Relaxed structures: BaSrMgAs2

In BaSrMgAs2, every Mg atom was replaced by Be, Ca or Cd. Each began in the structure of BaSrMgAs2, and the atoms and the lattice relaxed within its symmetry.

BaSrMgAs2 (Cmc21), relaxed in r2SCAN+D3(BJ)-ATM (our DFT code):
{"group": "Cmc2_1", "cell": {"a": 4.526, "b": 17.501, "c": 7.597}, "sites": [["As", "4a", 0, 0.1642, 0.4133], ["As", "4a", 0, 0.4435, 0.4713], ["Ba", "4a", 0, 0.2027, 0.9937], ["Mg", "4a", 0, 0.4081, 0.8293], ["Sr", "4a", 0, 0.0323, 0.6766]]}

BaSrMgAs2 (Cmc21), relaxed in LDA (SIESTA):
{"group": "Cmc2_1", "cell": {"a": 4.482, "b": 17.268, "c": 7.491}, "sites": [["As", "4a", 0, 0.1662, 0.0831], ["As", "4a", 0, 0.4422, 0.0325], ["Ba", "4a", 0, 0.2026, 0.504], ["Mg", "4a", 0, 0.4076, 0.6705], ["Sr", "4a", 0, 0.032, 0.8258]]}

BaSrCdAs2 (Cmc21), relaxed in LDA (SIESTA):
{"group": "Cmc2_1", "cell": {"a": 4.472, "b": 17.282, "c": 7.439}, "sites": [["As", "4a", 0, 0.1694, 0.4261], ["As", "4a", 0, 0.4398, 0.4603], ["Ba", "4a", 0, 0.2025, 0.9992], ["Cd", "4a", 0, 0.4067, 0.8294], ["Sr", "4a", 0, 0.0303, 0.6691]]}
